Relaxed structures from a DFT study of WF6 adsorbed on diamond(100)-(2×1), with one H on each dimer atom

They can include metastable forms and reference structures, such as a clean host or a free molecule. Learned potentials proposed many of the starting structures, and made any amorphous part.

A slab (C128F6H32W), relaxed in r2SCAN+rVV10 with the first 64 atoms held:
167
Lattice="10.0616 0 0 0 10.0616 0 0 0 29" pbc="T T F"
H 0 0.053 5.001
H 2.515 0.054 5
H 5.031 0.055 5
H 7.546 0.054 5
H 0 2.539 5.028
H 2.516 2.54 5.028
H 5.031 2.541 5.029
H 7.546 2.54 5.028
H 0 5.085 5
H 2.516 5.085 5
H 5.031 5.085 5.001
H 7.546 5.085 5
H 0 7.57 5.028
H 2.517 7.57 5.029
H 5.031 7.57 5.028
H 7.545 7.57 5.029
C 0 0.473 6.012
C 2.515 0.473 6.011
C 5.031 0.474 6.012
C 7.546 0.473 6.011
C 0 2.096 6.029
C 2.515 2.097 6.029
C 5.031 2.097 6.03
C 7.546 2.097 6.029
C 0 5.504 6.012
C 2.515 5.504 6.012
C 5.031 5.504 6.012
C 7.546 5.504 6.012
C 0 7.127 6.03
C 2.516 7.127 6.03
C 5.031 7.127 6.029
C 7.546 7.127 6.03
C 1.258 0.11 6.818
C 3.773 0.11 6.818
C 6.288 0.11 6.818
C 8.804 0.11 6.818
C 1.258 2.446 6.843
C 3.773 2.446 6.844
C 6.289 2.446 6.844
C 8.804 2.446 6.843
C 1.258 5.141 6.818
C 3.773 5.141 6.819
C 6.288 5.141 6.819
C 8.804 5.141 6.818
C 1.258 7.477 6.843
C 3.774 7.477 6.843
C 6.288 7.477 6.843
C 8.804 7.477 6.843
C 1.258 3.808 7.638
C 3.773 3.808 7.638
C 6.289 3.808 7.638
C 8.804 3.808 7.638
C 1.258 8.839 7.638
C 3.773 8.839 7.638
C 6.288 8.839 7.638
C 8.804 8.839 7.638
C 1.258 1.258 7.823
C 3.773 1.258 7.823
C 6.288 1.258 7.823
C 8.804 1.258 7.823
C 1.258 6.289 7.823
C 3.773 6.289 7.824
C 6.288 6.289 7.824
C 8.804 6.289 7.823
C 0 3.808 8.563
C 2.515 3.808 8.563
C 5.031 3.808 8.563
C 7.546 3.808 8.563
C 0 8.84 8.563
C 2.515 8.839 8.563
C 5.031 8.839 8.564
C 7.546 8.839 8.563
C 0 1.26 8.675
C 2.515 1.26 8.675
C 5.031 1.26 8.675
C 7.546 1.26 8.675
C 0 6.291 8.674
C 2.515 6.291 8.675
C 5.031 6.291 8.675
C 7.546 6.291 8.675
C 0 2.556 9.456
C 2.515 2.556 9.456
C 5.031 2.556 9.456
C 7.546 2.556 9.456
C 0 7.587 9.456
C 2.516 7.587 9.456
C 5.031 7.587 9.457
C 7.546 7.587 9.456
C 0 0.008 9.569
C 2.515 0.008 9.569
C 5.031 0.008 9.569
C 7.546 0.008 9.569
C 0 5.039 9.568
C 2.515 5.039 9.568
C 5.031 5.039 9.569
C 7.546 5.039 9.568
C 1.258 2.558 10.308
C 3.773 2.558 10.308
C 6.288 2.558 10.308
C 8.804 2.558 10.307
C 1.258 7.589 10.307
C 3.773 7.589 10.307
C 6.288 7.589 10.308
C 8.804 7.589 10.306
C 1.258 0.009 10.494
C 3.773 0.009 10.494
C 6.289 0.009 10.494
C 8.804 0.009 10.494
C 1.258 5.04 10.493
C 3.773 5.04 10.494
C 6.288 5.04 10.494
C 8.804 5.04 10.493
C 1.258 1.371 11.289
C 3.773 1.371 11.289
C 6.288 1.371 11.289
C 8.804 1.371 11.289
C 1.258 3.707 11.312
C 3.773 3.707 11.313
C 6.288 3.707 11.312
C 8.804 3.707 11.312
C 1.258 6.402 11.286
C 3.773 6.402 11.289
C 6.289 6.402 11.289
C 8.804 6.402 11.286
C 1.258 8.737 11.312
C 3.773 8.737 11.312
C 6.289 8.737 11.313
C 8.804 8.737 11.313
C 0 1.722 12.102
C 2.515 1.722 12.103
C 5.031 1.722 12.102
C 7.546 1.722 12.102
C 0 3.345 12.119
C 2.515 3.345 12.12
C 5.031 3.344 12.119
C 7.546 3.345 12.119
C 0 6.751 12.097
C 2.515 6.753 12.102
C 5.031 6.752 12.102
C 7.547 6.751 12.102
C 0 8.373 12.119
C 2.515 8.375 12.119
C 5.03 8.375 12.119
C 7.547 8.374 12.119
H 0 1.282 13.104
H 2.514 1.281 13.105
H 5.031 1.281 13.104
H 7.546 1.281 13.104
H 0.001 3.765 13.129
H 2.513 3.765 13.13
H 5.03 3.764 13.13
H 7.547 3.765 13.129
H 2.513 6.311 13.103
H 5.03 6.312 13.104
H 7.55 6.312 13.104
H 10.059 6.3 13.092
H 0 8.79 13.131
H 2.514 8.793 13.129
H 5.03 8.793 13.13
H 7.548 8.79 13.132
F 0.989 5.231 15.134
F 1.448 7.792 15.276
F 9.06 6.915 15.358
W 0.537 6.573 16.323
F 9.682 5.347 17.347
F 2.08 6.237 17.27
F 0.093 7.915 17.502

A slab (C128F6H32W), relaxed in r2SCAN+rVV10 with the first 64 atoms held:
167
Lattice="10.0616 0 0 0 10.0616 0 0 0 29" pbc="T T F"
H 0 0.053 5.001
H 2.515 0.054 5
H 5.031 0.055 5
H 7.546 0.054 5
H 0 2.539 5.028
H 2.516 2.54 5.028
H 5.031 2.541 5.029
H 7.546 2.54 5.028
H 0 5.085 5
H 2.516 5.085 5
H 5.031 5.085 5.001
H 7.546 5.085 5
H 0 7.57 5.028
H 2.517 7.57 5.029
H 5.031 7.57 5.028
H 7.545 7.57 5.029
C 0 0.473 6.012
C 2.515 0.473 6.011
C 5.031 0.474 6.012
C 7.546 0.473 6.011
C 0 2.096 6.029
C 2.515 2.097 6.029
C 5.031 2.097 6.03
C 7.546 2.097 6.029
C 0 5.504 6.012
C 2.515 5.504 6.012
C 5.031 5.504 6.012
C 7.546 5.504 6.012
C 0 7.127 6.03
C 2.516 7.127 6.03
C 5.031 7.127 6.029
C 7.546 7.127 6.03
C 1.258 0.11 6.818
C 3.773 0.11 6.818
C 6.288 0.11 6.818
C 8.804 0.11 6.818
C 1.258 2.446 6.843
C 3.773 2.446 6.844
C 6.289 2.446 6.844
C 8.804 2.446 6.843
C 1.258 5.141 6.818
C 3.773 5.141 6.819
C 6.288 5.141 6.819
C 8.804 5.141 6.818
C 1.258 7.477 6.843
C 3.774 7.477 6.843
C 6.288 7.477 6.843
C 8.804 7.477 6.843
C 1.258 3.808 7.638
C 3.773 3.808 7.638
C 6.289 3.808 7.638
C 8.804 3.808 7.638
C 1.258 8.839 7.638
C 3.773 8.839 7.638
C 6.288 8.839 7.638
C 8.804 8.839 7.638
C 1.258 1.258 7.823
C 3.773 1.258 7.823
C 6.288 1.258 7.823
C 8.804 1.258 7.823
C 1.258 6.289 7.823
C 3.773 6.289 7.824
C 6.288 6.289 7.824
C 8.804 6.289 7.823
C 0 3.808 8.563
C 2.515 3.808 8.563
C 5.031 3.808 8.563
C 7.546 3.808 8.563
C 0 8.839 8.563
C 2.515 8.839 8.563
C 5.031 8.839 8.563
C 7.546 8.839 8.563
C 0 1.261 8.675
C 2.515 1.261 8.675
C 5.031 1.261 8.675
C 7.546 1.26 8.675
C 0 6.291 8.674
C 2.515 6.291 8.675
C 5.031 6.291 8.675
C 7.546 6.291 8.675
C 0 2.556 9.456
C 2.515 2.555 9.456
C 5.031 2.556 9.456
C 7.546 2.555 9.456
C 0 7.586 9.456
C 2.515 7.587 9.456
C 5.031 7.587 9.456
C 7.546 7.587 9.456
C 0 0.008 9.568
C 2.515 0.008 9.568
C 5.031 0.008 9.568
C 7.546 0.008 9.568
C 0 5.039 9.569
C 2.515 5.039 9.569
C 5.031 5.039 9.569
C 7.546 5.039 9.569
C 1.258 2.558 10.308
C 3.773 2.558 10.308
C 6.288 2.558 10.308
C 8.804 2.558 10.308
C 1.258 7.588 10.306
C 3.773 7.588 10.307
C 6.288 7.589 10.307
C 8.804 7.589 10.307
C 1.258 0.009 10.493
C 3.773 0.009 10.493
C 6.288 0.009 10.494
C 8.804 0.009 10.494
C 1.258 5.04 10.494
C 3.773 5.04 10.494
C 6.288 5.04 10.494
C 8.804 5.04 10.494
C 1.258 1.371 11.289
C 3.773 1.371 11.289
C 6.288 1.371 11.289
C 8.804 1.371 11.289
C 1.258 3.706 11.313
C 3.773 3.706 11.313
C 6.288 3.707 11.313
C 8.804 3.706 11.312
C 1.258 6.402 11.288
C 3.773 6.402 11.288
C 6.288 6.402 11.288
C 8.804 6.402 11.289
C 1.258 8.737 11.311
C 3.773 8.737 11.311
C 6.288 8.738 11.312
C 8.804 8.738 11.312
C 0 1.721 12.102
C 2.515 1.72 12.103
C 5.031 1.721 12.102
C 7.546 1.721 12.102
C 0 3.344 12.119
C 2.515 3.343 12.119
C 5.031 3.344 12.119
C 7.546 3.344 12.119
C 0 6.753 12.102
C 2.515 6.753 12.102
C 5.031 6.752 12.102
C 7.546 6.752 12.102
C 0.001 8.375 12.118
C 2.515 8.376 12.115
C 5.03 8.374 12.118
C 7.546 8.375 12.119
H 0.001 1.28 13.104
H 2.516 1.279 13.104
H 5.029 1.28 13.104
H 7.546 1.28 13.104
H 0 3.763 13.13
H 2.515 3.763 13.13
H 5.03 3.763 13.13
H 7.546 3.763 13.13
H 0.001 6.314 13.105
H 2.515 6.312 13.103
H 5.03 6.314 13.104
H 7.546 6.312 13.104
H 0.002 8.793 13.129
H 2.515 8.806 13.119
H 5.028 8.793 13.13
H 7.546 8.794 13.13
F 3.86 7.441 15.205
F 1.252 7.538 15.201
F 2.642 9.731 15.428
W 2.578 8.126 16.343
F 2.517 6.515 17.234
F 3.904 8.719 17.475
F 1.294 8.817 17.468

A slab (C128F6H32W), relaxed in r2SCAN+rVV10 with the first 64 atoms held:
167
Lattice="10.0616 0 0 0 10.0616 0 0 0 29" pbc="T T F"
H 0 0.053 5.001
H 2.515 0.054 5
H 5.031 0.055 5
H 7.546 0.054 5
H 0 2.539 5.028
H 2.516 2.54 5.028
H 5.031 2.541 5.029
H 7.546 2.54 5.028
H 0 5.085 5
H 2.516 5.085 5
H 5.031 5.085 5.001
H 7.546 5.085 5
H 0 7.57 5.028
H 2.517 7.57 5.029
H 5.031 7.57 5.028
H 7.545 7.57 5.029
C 0 0.473 6.012
C 2.515 0.473 6.011
C 5.031 0.474 6.012
C 7.546 0.473 6.011
C 0 2.096 6.029
C 2.515 2.097 6.029
C 5.031 2.097 6.03
C 7.546 2.097 6.029
C 0 5.504 6.012
C 2.515 5.504 6.012
C 5.031 5.504 6.012
C 7.546 5.504 6.012
C 0 7.127 6.03
C 2.516 7.127 6.03
C 5.031 7.127 6.029
C 7.546 7.127 6.03
C 1.258 0.11 6.818
C 3.773 0.11 6.818
C 6.288 0.11 6.818
C 8.804 0.11 6.818
C 1.258 2.446 6.843
C 3.773 2.446 6.844
C 6.289 2.446 6.844
C 8.804 2.446 6.843
C 1.258 5.141 6.818
C 3.773 5.141 6.819
C 6.288 5.141 6.819
C 8.804 5.141 6.818
C 1.258 7.477 6.843
C 3.774 7.477 6.843
C 6.288 7.477 6.843
C 8.804 7.477 6.843
C 1.258 3.808 7.638
C 3.773 3.808 7.638
C 6.289 3.808 7.638
C 8.804 3.808 7.638
C 1.258 8.839 7.638
C 3.773 8.839 7.638
C 6.288 8.839 7.638
C 8.804 8.839 7.638
C 1.258 1.258 7.823
C 3.773 1.258 7.823
C 6.288 1.258 7.823
C 8.804 1.258 7.823
C 1.258 6.289 7.823
C 3.773 6.289 7.824
C 6.288 6.289 7.824
C 8.804 6.289 7.823
C 0 3.808 8.563
C 2.515 3.808 8.563
C 5.031 3.808 8.563
C 7.546 3.808 8.563
C 0 8.839 8.563
C 2.515 8.839 8.563
C 5.031 8.839 8.563
C 7.546 8.839 8.563
C 0 1.26 8.674
C 2.515 1.26 8.675
C 5.031 1.26 8.675
C 7.546 1.26 8.675
C 0 6.291 8.675
C 2.515 6.291 8.675
C 5.031 6.291 8.675
C 7.546 6.291 8.675
C 0 2.556 9.456
C 2.515 2.556 9.456
C 5.031 2.556 9.456
C 7.546 2.556 9.456
C 0 7.586 9.456
C 2.515 7.587 9.456
C 5.031 7.587 9.456
C 7.546 7.587 9.456
C 0 0.008 9.569
C 2.515 0.008 9.569
C 5.031 0.008 9.569
C 7.546 0.008 9.568
C 0 5.039 9.568
C 2.515 5.039 9.568
C 5.031 5.039 9.568
C 7.546 5.039 9.568
C 1.258 2.558 10.307
C 3.773 2.558 10.307
C 6.288 2.558 10.307
C 8.804 2.558 10.307
C 1.258 7.589 10.307
C 3.773 7.589 10.307
C 6.289 7.589 10.307
C 8.804 7.589 10.307
C 1.258 0.009 10.494
C 3.773 0.009 10.494
C 6.288 0.009 10.494
C 8.804 0.009 10.494
C 1.258 5.039 10.494
C 3.773 5.039 10.493
C 6.289 5.039 10.493
C 8.804 5.039 10.493
C 1.258 1.371 11.289
C 3.773 1.371 11.289
C 6.288 1.371 11.289
C 8.804 1.371 11.288
C 1.258 3.707 11.312
C 3.773 3.707 11.312
C 6.289 3.707 11.312
C 8.804 3.707 11.312
C 1.258 6.402 11.288
C 3.773 6.402 11.287
C 6.289 6.402 11.286
C 8.804 6.402 11.288
C 1.258 8.737 11.313
C 3.773 8.737 11.312
C 6.288 8.737 11.312
C 8.804 8.737 11.312
C 0 1.722 12.102
C 2.515 1.722 12.102
C 5.031 1.722 12.102
C 7.546 1.722 12.102
C 0 3.344 12.119
C 2.515 3.345 12.119
C 5.031 3.345 12.118
C 7.546 3.345 12.119
C 0 6.752 12.102
C 2.516 6.751 12.102
C 5.031 6.751 12.098
C 7.546 6.751 12.102
C 0 8.374 12.119
C 2.516 8.374 12.119
C 5.031 8.373 12.119
C 7.546 8.374 12.119
H 0 1.281 13.104
H 2.516 1.282 13.104
H 5.031 1.282 13.104
H 7.546 1.282 13.104
H 0 3.764 13.129
H 2.517 3.765 13.129
H 5.031 3.766 13.128
H 7.544 3.765 13.129
H 0 6.311 13.104
H 2.518 6.309 13.102
H 5.03 6.306 13.095
H 7.543 6.309 13.103
H 0 8.793 13.13
H 2.517 8.793 13.13
H 5.031 8.788 13.131
H 7.544 8.793 13.13
F 6.354 5.032 15.136
F 3.748 5.099 15.125
F 5.11 7.292 15.495
W 5.061 5.638 16.311
F 5.014 3.976 17.103
F 3.764 6.245 17.468
F 6.377 6.173 17.482

A slab (C128F6H32W), relaxed in r2SCAN+rVV10 with the first 64 atoms held:
167
Lattice="10.0616 0 0 0 10.0616 0 0 0 29" pbc="T T F"
H 0 0.053 5.001
H 2.515 0.054 5
H 5.031 0.055 5
H 7.546 0.054 5
H 0 2.539 5.028
H 2.516 2.54 5.028
H 5.031 2.541 5.029
H 7.546 2.54 5.028
H 0 5.085 5
H 2.516 5.085 5
H 5.031 5.085 5.001
H 7.546 5.085 5
H 0 7.57 5.028
H 2.517 7.57 5.029
H 5.031 7.57 5.028
H 7.545 7.57 5.029
C 0 0.473 6.012
C 2.515 0.473 6.011
C 5.031 0.474 6.012
C 7.546 0.473 6.011
C 0 2.096 6.029
C 2.515 2.097 6.029
C 5.031 2.097 6.03
C 7.546 2.097 6.029
C 0 5.504 6.012
C 2.515 5.504 6.012
C 5.031 5.504 6.012
C 7.546 5.504 6.012
C 0 7.127 6.03
C 2.516 7.127 6.03
C 5.031 7.127 6.029
C 7.546 7.127 6.03
C 1.258 0.11 6.818
C 3.773 0.11 6.818
C 6.288 0.11 6.818
C 8.804 0.11 6.818
C 1.258 2.446 6.843
C 3.773 2.446 6.844
C 6.289 2.446 6.844
C 8.804 2.446 6.843
C 1.258 5.141 6.818
C 3.773 5.141 6.819
C 6.288 5.141 6.819
C 8.804 5.141 6.818
C 1.258 7.477 6.843
C 3.774 7.477 6.843
C 6.288 7.477 6.843
C 8.804 7.477 6.843
C 1.258 3.808 7.638
C 3.773 3.808 7.638
C 6.289 3.808 7.638
C 8.804 3.808 7.638
C 1.258 8.839 7.638
C 3.773 8.839 7.638
C 6.288 8.839 7.638
C 8.804 8.839 7.638
C 1.258 1.258 7.823
C 3.773 1.258 7.823
C 6.288 1.258 7.823
C 8.804 1.258 7.823
C 1.258 6.289 7.823
C 3.773 6.289 7.824
C 6.288 6.289 7.824
C 8.804 6.289 7.823
C 0 3.809 8.563
C 2.515 3.809 8.563
C 5.031 3.809 8.563
C 7.546 3.809 8.563
C 0 8.839 8.563
C 2.515 8.839 8.563
C 5.031 8.839 8.563
C 7.546 8.839 8.563
C 0 1.26 8.674
C 2.515 1.26 8.675
C 5.031 1.26 8.675
C 7.546 1.26 8.675
C 0 6.291 8.675
C 2.515 6.291 8.675
C 5.031 6.291 8.675
C 7.546 6.291 8.675
C 0 2.556 9.456
C 2.515 2.556 9.456
C 5.031 2.556 9.456
C 7.546 2.555 9.456
C 0 7.587 9.456
C 2.515 7.587 9.456
C 5.031 7.587 9.457
C 7.546 7.587 9.456
C 0 0.008 9.568
C 2.515 0.008 9.568
C 5.031 0.008 9.568
C 7.546 0.008 9.568
C 0 5.039 9.569
C 2.515 5.039 9.569
C 5.031 5.039 9.569
C 7.546 5.039 9.569
C 1.258 2.558 10.307
C 3.773 2.558 10.306
C 6.288 2.558 10.307
C 8.804 2.558 10.307
C 1.258 7.589 10.308
C 3.773 7.589 10.308
C 6.288 7.589 10.308
C 8.804 7.589 10.307
C 1.258 0.009 10.493
C 3.773 0.009 10.493
C 6.288 0.009 10.494
C 8.804 0.009 10.493
C 1.258 5.04 10.494
C 3.773 5.039 10.494
C 6.288 5.039 10.494
C 8.804 5.04 10.494
C 1.257 1.371 11.286
C 3.773 1.371 11.286
C 6.288 1.371 11.288
C 8.804 1.371 11.288
C 1.258 3.706 11.312
C 3.773 3.706 11.312
C 6.288 3.706 11.313
C 8.804 3.706 11.312
C 1.258 6.402 11.289
C 3.773 6.402 11.289
C 6.288 6.402 11.289
C 8.804 6.402 11.289
C 1.258 8.738 11.312
C 3.773 8.738 11.312
C 6.288 8.738 11.312
C 8.804 8.737 11.312
C 0 1.721 12.101
C 2.515 1.72 12.098
C 5.03 1.72 12.102
C 7.546 1.721 12.102
C 0 3.343 12.119
C 2.516 3.342 12.119
C 5.03 3.343 12.119
C 7.546 3.344 12.119
C 0 6.753 12.102
C 2.515 6.753 12.102
C 5.031 6.753 12.102
C 7.546 6.752 12.102
C 0 8.376 12.119
C 2.515 8.376 12.119
C 5.031 8.376 12.119
C 7.546 8.375 12.119
H 0.001 1.278 13.102
H 2.518 1.271 13.093
H 5.028 1.28 13.103
H 7.547 1.28 13.104
H 0.001 3.761 13.13
H 2.515 3.759 13.13
H 5.029 3.761 13.131
H 7.547 3.763 13.13
H 0 6.312 13.104
H 2.515 6.312 13.105
H 5.031 6.312 13.104
H 7.547 6.312 13.104
H 0.001 8.796 13.129
H 2.514 8.796 13.129
H 5.03 8.796 13.13
H 7.547 8.795 13.13
F 1.283 0.012 15.109
F 1.265 2.615 15.235
F 3.52 1.318 15.426
W 1.904 1.263 16.32
F 0.285 1.207 17.195
F 2.542 9.967 17.388
F 2.525 2.517 17.515
